Relaxed structures: P63/mmc Ti2AlN(0001) on P-421c Pd4Se(100)

4 cells of Ti2AlN(0001) on 1 of Pd4Se(100), with [1-100] along [010]; the film is strained by +2.0% and −4.6% in the plane and +0.9% along its normal. The learned potential PET-MAD placed the film on the substrate, for up to three pairs of terminations. DFT then relaxed up to 6 Å on each side of the interface, with the rest of the substrate held and the rest of the film rigid, and the same atoms of each slab alone.

The interface (8 Al, 8 N, 20 Pd, 5 Se and 16 Ti atoms), relaxed in r2SCAN+rVV10:
57
Lattice="5.255 0 0 0 5.6772 0 0 0 40.32" pbc="T T F"
Se 2.663 2.848 7.403
Pd 3.904 4.776 8.252
Pd 4.542 1.968 8.668
Pd 1.958 0.989 8.854
Pd 1.343 3.781 9.225
Se 0.043 0.04 10.024
Pd 3.79 3.745 10.768
Pd 3.337 0.883 11.307
Pd 0.687 1.99 11.45
Pd 1.206 4.79 11.976
Se 2.627 2.839 12.684
Pd 4.037 4.797 13.358
Pd 4.581 1.958 13.902
Pd 1.953 0.88 14.094
Pd 1.39 3.717 14.616
Se 5.231 0.055 15.284
Pd 3.874 3.698 15.9
Pd 3.237 0.652 16.705
Pd 0.538 1.839 16.92
Pd 1.012 4.672 17.209
Se 2.639 2.838 17.695
Pd 3.7 4.498 19.418
Pd 1.175 0.345 19.524
Pd 3.845 1.536 19.458
Pd 0.945 3.139 19.526
Ti 2.782 0.287 21.544
Ti 2.775 3.129 21.537
Ti 0.141 4.564 21.549
Ti 0.144 1.711 21.58
N 4.521 0.293 22.746
N 1.901 1.712 22.733
N 4.518 3.135 22.729
N 1.895 4.547 22.72
Ti 1.023 0.289 23.908
Ti 3.641 1.715 23.909
Ti 1.017 3.134 23.904
Ti 3.64 4.548 23.906
Al 2.721 0.292 26.154
Al 0.093 1.712 26.154
Al 2.721 3.131 26.154
Al 0.093 4.55 26.154
Ti 0.992 0.29 28.372
Ti 3.619 1.71 28.372
Ti 0.992 3.129 28.372
Ti 3.619 4.548 28.372
N 4.509 0.29 29.55
N 1.881 1.709 29.55
N 4.509 3.129 29.55
N 1.881 4.548 29.55
Ti 2.771 0.289 30.728
Ti 0.143 1.708 30.728
Ti 2.771 3.127 30.728
Ti 0.143 4.546 30.728
Al 1.069 0.285 32.968
Al 3.696 1.704 32.968
Al 1.069 3.123 32.968
Al 3.696 4.543 32.968

The slab of P-421c Pd4Se(100) alone (20 Pd and 5 Se atoms), relaxed in r2SCAN+rVV10:
25
Lattice="5.255 0 0 0 5.6772 0 0 0 25.6" pbc="T T F"
Se 2.663 2.848 6.657
Pd 3.904 4.776 7.505
Pd 4.542 1.968 7.921
Pd 1.958 0.989 8.108
Pd 1.343 3.781 8.479
Se 0.043 0.04 9.277
Pd 3.79 3.745 10.022
Pd 3.337 0.883 10.561
Pd 0.687 1.99 10.704
Pd 1.206 4.79 11.229
Se 2.627 2.839 11.938
Pd 4.037 4.797 12.612
Pd 4.581 1.958 13.155
Pd 1.953 0.88 13.347
Pd 1.405 3.74 13.838
Se 5.236 0.003 14.55
Pd 3.798 3.667 15.263
Pd 3.31 0.831 15.774
Pd 0.786 1.973 15.897
Pd 1.156 4.746 16.433
Se 2.685 2.898 17.363
Pd 4.097 4.804 17.939
Pd 4.635 1.804 18.211
Pd 1.897 0.802 18.352
Pd 1.214 3.825 18.973

The strained slab of P63/mmc Ti2AlN(0001) alone (8 Al, 8 N and 16 Ti atoms), relaxed in r2SCAN+rVV10:
32
Lattice="5.255 0 0 0 5.6772 0 0 0 25.6" pbc="T T F"
Ti 2.789 0.285 7.104
Ti 0.162 1.704 7.104
Ti 2.789 3.124 7.104
Ti 0.162 4.543 7.104
N 4.537 0.285 8.254
N 1.91 1.704 8.254
N 4.537 3.124 8.254
N 1.91 4.543 8.254
Ti 1.033 0.285 9.43
Ti 3.66 1.704 9.43
Ti 1.033 3.124 9.43
Ti 3.66 4.543 9.43
Al 2.741 0.287 11.681
Al 0.113 1.706 11.681
Al 2.741 3.125 11.681
Al 0.113 4.545 11.681
Ti 1.012 0.285 13.899
Ti 3.639 1.704 13.899
Ti 1.012 3.123 13.899
Ti 3.639 4.543 13.899
N 4.529 0.284 15.077
N 1.901 1.704 15.077
N 4.529 3.123 15.077
N 1.901 4.542 15.077
Ti 2.791 0.283 16.255
Ti 0.163 1.702 16.255
Ti 2.791 3.122 16.255
Ti 0.163 4.541 16.255
Al 1.089 0.279 18.495
Al 3.716 1.698 18.495
Al 1.089 3.118 18.495
Al 3.716 4.537 18.495

The interface (8 Al, 8 N, 20 Pd, 5 Se and 16 Ti atoms), relaxed in r2SCAN+rVV10:
57
Lattice="5.255 0 0 0 5.6772 0 0 0 38.4" pbc="T T F"
Se 2.663 2.848 6.542
Pd 3.904 4.776 7.391
Pd 4.542 1.968 7.807
Pd 1.958 0.989 7.993
Pd 1.343 3.781 8.364
Se 0.043 0.04 9.162
Pd 3.79 3.745 9.907
Pd 3.337 0.883 10.446
Pd 0.687 1.99 10.589
Pd 1.206 4.79 11.115
Se 2.627 2.839 11.823
Pd 4.037 4.797 12.497
Pd 4.581 1.958 13.041
Pd 1.953 0.88 13.233
Pd 1.375 3.717 13.761
Se 5.229 0.05 14.427
Pd 3.854 3.701 15.023
Pd 3.188 0.58 15.867
Pd 0.451 1.804 16.123
Pd 0.926 4.63 16.391
Se 2.583 2.782 16.748
Pd 3.942 4.608 18.459
Pd 1.353 0.429 18.617
Pd 3.998 1.738 18.569
Pd 1.289 3.254 18.804
Al 4.917 0.317 20.448
Al 2.289 1.769 20.513
Al 4.768 3.197 20.483
Al 2.329 4.699 20.474
Ti 1.322 0.367 22.739
Ti 3.949 1.784 22.74
Ti 1.31 3.214 22.7
Ti 3.948 4.624 22.732
N 3.06 0.367 23.906
N 0.438 1.791 23.901
N 3.055 3.204 23.895
N 0.434 4.624 23.903
Ti 4.805 0.367 25.083
Ti 2.175 1.788 25.082
Ti 4.806 3.206 25.081
Ti 2.175 4.622 25.082
Al 1.246 0.367 27.323
Al 3.873 1.786 27.323
Al 1.246 3.205 27.323
Al 3.873 4.625 27.323
Ti 4.775 0.367 29.55
Ti 2.147 1.786 29.55
Ti 4.775 3.205 29.55
Ti 2.147 4.625 29.55
N 3.038 0.368 30.724
N 0.41 1.787 30.724
N 3.038 3.206 30.724
N 0.41 4.626 30.724
Ti 1.291 0.365 31.899
Ti 3.918 1.784 31.899
Ti 1.291 3.204 31.899
Ti 3.918 4.623 31.899

The strained slab of P63/mmc Ti2AlN(0001) alone (8 Al, 8 N and 16 Ti atoms), relaxed in r2SCAN+rVV10:
32
Lattice="5.255 0 0 0 5.6772 0 0 0 25.6" pbc="T T F"
Al 4.874 0.35 7.078
Al 2.247 1.769 7.078
Al 4.874 3.188 7.078
Al 2.246 4.607 7.078
Ti 1.34 0.35 9.319
Ti 3.967 1.77 9.319
Ti 1.34 3.189 9.319
Ti 3.967 4.608 9.319
N 3.078 0.351 10.508
N 0.45 1.77 10.508
N 3.078 3.189 10.508
N 0.45 4.608 10.508
Ti 4.818 0.351 11.684
Ti 2.19 1.77 11.684
Ti 4.818 3.19 11.684
Ti 2.19 4.609 11.684
Al 1.267 0.353 13.92
Al 3.894 1.772 13.92
Al 1.267 3.191 13.92
Al 3.894 4.611 13.92
Ti 4.796 0.353 16.146
Ti 2.168 1.772 16.146
Ti 4.796 3.191 16.146
Ti 2.168 4.611 16.146
N 3.058 0.354 17.32
N 0.431 1.773 17.32
N 3.058 3.192 17.32
N 0.431 4.611 17.32
Ti 1.311 0.351 18.496
Ti 3.939 1.77 18.496
Ti 1.311 3.19 18.496
Ti 3.939 4.609 18.496

The interface (8 Al, 8 N, 20 Pd, 5 Se and 16 Ti atoms), relaxed in r2SCAN+rVV10:
57
Lattice="5.255 0 0 0 5.6772 0 0 0 38.4" pbc="T T F"
Pd 3.844 4.692 6.558
Pd 4.522 2.062 7.108
Pd 2.035 1.083 7.264
Pd 1.436 3.742 7.525
Se 0.074 5.673 8.142
Pd 3.772 3.767 9.071
Pd 3.406 0.884 9.599
Pd 0.714 1.993 9.713
Pd 1.185 4.824 10.224
Se 2.608 2.839 10.968
Pd 4.037 4.797 11.624
Pd 4.581 1.958 12.167
Pd 1.953 0.88 12.36
Pd 1.41 3.719 12.903
Se 0.012 0.02 13.597
Pd 3.862 3.743 14.233
Pd 3.279 0.937 14.734
Pd 0.653 1.958 15.061
Pd 1.302 4.777 15.529
Se 2.654 2.833 16.179
Pd 4.075 4.901 16.717
Pd 2.359 1.437 18.364
Pd 4.777 2.89 18.365
Pd 1.989 4.235 18.358
Se 5.216 0.383 18.46
Ti 3.935 4.285 20.423
Ti 1.368 0.019 20.538
Ti 3.946 1.461 20.511
Ti 1.324 2.864 20.463
N 3.063 2.88 21.642
N 0.427 4.285 21.636
N 3.092 0.026 21.661
N 0.44 1.44 21.652
Ti 4.809 0.022 22.831
Ti 2.187 1.457 22.83
Ti 4.807 2.872 22.818
Ti 2.187 4.283 22.822
Al 1.262 0.031 25.074
Al 3.89 1.45 25.074
Al 1.262 2.869 25.074
Al 3.89 4.288 25.074
Ti 4.788 0.029 27.293
Ti 2.161 1.448 27.293
Ti 4.788 2.867 27.293
Ti 2.161 4.286 27.293
N 3.05 0.028 28.47
N 0.423 1.448 28.47
N 3.05 2.867 28.47
N 0.423 4.286 28.47
Ti 1.312 0.027 29.648
Ti 3.94 1.446 29.648
Ti 1.312 2.865 29.648
Ti 3.94 4.285 29.648
Al 4.865 0.023 31.888
Al 2.238 1.442 31.888
Al 4.865 2.862 31.888
Al 2.238 4.281 31.888

The slab of P-421c Pd4Se(100) alone (20 Pd and 5 Se atoms), relaxed in r2SCAN+rVV10:
25
Lattice="5.255 0 0 0 5.6772 0 0 0 25.6" pbc="T T F"
Pd 3.844 4.692 6.659
Pd 4.522 2.062 7.21
Pd 2.035 1.083 7.365
Pd 1.436 3.742 7.627
Se 0.074 5.673 8.244
Pd 3.772 3.767 9.172
Pd 3.406 0.884 9.701
Pd 0.714 1.993 9.814
Pd 1.185 4.824 10.325
Se 2.608 2.839 11.069
Pd 4.037 4.797 11.725
Pd 4.581 1.958 12.269
Pd 1.953 0.88 12.461
Pd 1.41 3.719 13.004
Se 5.242 5.668 13.654
Pd 3.817 3.704 14.373
Pd 3.299 0.85 14.904
Pd 0.696 1.975 15.026
Pd 1.182 4.77 15.57
Se 2.646 2.799 16.363
Pd 4.018 4.735 17.03
Pd 4.612 1.822 17.422
Pd 1.925 0.816 17.659
Pd 1.232 3.719 18.11
Se 5.251 5.668 18.905
